Relaxed structures: Zr(0001) on ZrO2-ended BaZrO3(001) (cubic perovskite structure)

The metal film is strained to fit the substrate, and the learned potential PET-MAD placed it. DFT then relaxed the substrate's upper half and the film's two nearest planes, with the rest of the film rigid.

The strained film alone (48 Zr atoms), relaxed in r2SCAN+rVV10:
48
Lattice="4.1933 8.3866 0 -8.3866 8.3866 0 0 0 27.6636" pbc="T T F"
Zr -0.829 0.937 14.383
Zr -2.555 3.729 14.407
Zr 0.592 3.713 14.398
Zr -4.282 6.485 14.367
Zr -1.145 6.52 14.403
Zr 2.021 6.519 14.443
Zr -6.069 9.304 14.398
Zr -2.928 9.311 14.4
Zr 0.219 9.325 14.391
Zr -4.658 12.079 14.354
Zr -1.519 12.094 14.385
Zr -3.23 14.88 14.405
Zr 0.319 5.496 16.845
Zr -7.744 8.286 16.825
Zr -4.589 8.275 16.825
Zr -1.432 8.31 16.837
Zr 1.701 8.317 16.84
Zr -6.322 11.09 16.844
Zr -3.192 11.093 16.846
Zr -0.04 11.097 16.848
Zr -4.898 13.845 16.843
Zr -1.078 2.717 16.852
Zr -2.827 5.514 16.853
Zr -1.751 13.868 16.861
Zr -0.697 0.984 19.522
Zr -2.444 3.78 19.522
Zr 0.701 3.78 19.522
Zr -4.191 6.575 19.522
Zr -1.046 6.575 19.522
Zr 2.099 6.575 19.522
Zr -5.938 9.371 19.522
Zr -2.793 9.371 19.522
Zr 0.352 9.371 19.522
Zr -4.541 12.166 19.522
Zr -1.396 12.166 19.522
Zr -3.143 14.962 19.522
Zr -0.813 2.848 22.091
Zr -2.56 5.643 22.091
Zr 0.585 5.643 22.091
Zr -7.453 8.439 22.091
Zr -4.308 8.439 22.091
Zr -1.163 8.439 22.091
Zr 1.982 8.439 22.091
Zr -6.055 11.234 22.091
Zr -2.91 11.235 22.091
Zr 0.235 11.235 22.091
Zr -4.657 14.03 22.091
Zr -1.512 14.03 22.091

The substrate's slab alone (12 Ba, 36 O and 12 Zr atoms), relaxed in r2SCAN+rVV10:
60
Lattice="4.1933 8.3866 0 -8.3866 8.3866 0 0 0 27.6636" pbc="T T F"
O -2.095 2.1 5.5
O -6.288 6.293 5.5
O -2.095 6.293 5.5
O 2.098 6.293 5.5
O -6.288 10.487 5.5
O -2.095 10.487 5.5
Ba -0.001 4.19 5.616
Ba -4.195 8.383 5.616
Ba -0.001 8.383 5.616
Ba 4.192 8.383 5.616
Ba -4.195 12.576 5.616
Ba -0.001 12.576 5.616
Zr -2.097 2.097 7.541
O 0 2.097 7.541
O -2.097 4.193 7.541
O 2.097 4.193 7.541
Zr -6.29 6.29 7.541
O -4.193 6.29 7.541
Zr -2.097 6.29 7.541
O 0 6.29 7.541
Zr 2.097 6.29 7.541
O -6.29 8.387 7.541
O -2.097 8.387 7.541
O 2.097 8.387 7.541
Zr -6.29 10.483 7.541
O -4.193 10.483 7.541
Zr -2.097 10.483 7.541
O 0 10.483 7.541
O -2.097 12.58 7.541
O -4.193 14.676 7.541
O -2.098 6.289 9.696
O 2.096 6.289 9.696
O -6.291 10.482 9.696
O -2.097 10.482 9.696
O 2.096 10.482 9.696
O -2.098 14.676 9.696
Ba 0 -0.001 9.779
Ba -4.194 4.193 9.779
Ba 0 4.193 9.779
Ba -4.194 8.386 9.779
Ba 0 8.386 9.779
Ba -4.194 12.579 9.779
O -0.001 2.095 11.702
O -2.098 4.192 11.702
O 2.095 4.192 11.702
O -4.195 6.288 11.702
Zr -2.098 6.288 11.671
O -0.001 6.288 11.702
Zr 2.096 6.288 11.671
O -6.292 8.385 11.702
O -2.098 8.385 11.702
O 2.095 8.385 11.702
Zr -6.291 10.482 11.671
O -4.194 10.482 11.702
Zr -2.098 10.482 11.671
O -0.001 10.482 11.702
Zr 2.096 10.481 11.671
O -2.098 12.578 11.702
O -4.194 14.675 11.702
Zr -2.098 14.675 11.671

The strained film alone (48 Zr atoms), relaxed in r2SCAN+rVV10:
48
Lattice="4.1933 8.3866 0 -8.3866 8.3866 0 0 0 27.6636" pbc="T T F"
Zr -0.841 1.033 13.9
Zr -2.589 3.829 13.9
Zr 0.556 3.829 13.9
Zr -4.336 6.624 13.9
Zr -1.191 6.624 13.9
Zr 1.954 6.624 13.9
Zr -6.083 9.42 13.9
Zr -2.938 9.42 13.9
Zr 0.207 9.42 13.9
Zr -4.685 12.215 13.9
Zr -1.54 12.215 13.9
Zr -3.287 15.011 13.9
Zr -1.094 2.836 16.345
Zr -2.841 5.631 16.345
Zr 0.304 5.631 16.345
Zr -7.734 8.427 16.345
Zr -4.589 8.427 16.345
Zr -1.444 8.427 16.345
Zr 1.701 8.427 16.345
Zr -6.336 11.222 16.345
Zr -3.191 11.222 16.345
Zr -0.046 11.222 16.345
Zr -4.938 14.018 16.345
Zr -1.793 14.018 16.345
Zr -0.756 1.082 19.032
Zr -2.504 3.877 19.032
Zr 0.641 3.877 19.032
Zr -4.251 6.673 19.032
Zr -1.106 6.673 19.032
Zr 2.039 6.673 19.032
Zr -5.998 9.468 19.032
Zr -2.853 9.468 19.032
Zr 0.292 9.468 19.032
Zr -4.6 12.264 19.032
Zr -1.455 12.264 19.032
Zr -3.202 15.059 19.032
Zr -0.873 2.945 21.601
Zr -2.62 5.741 21.601
Zr 0.525 5.741 21.601
Zr -7.512 8.536 21.601
Zr -4.367 8.536 21.601
Zr -1.222 8.536 21.601
Zr 1.923 8.536 21.601
Zr -6.114 11.332 21.601
Zr -2.97 11.332 21.601
Zr 0.175 11.332 21.601
Zr -4.717 14.127 21.601
Zr -1.572 14.127 21.601
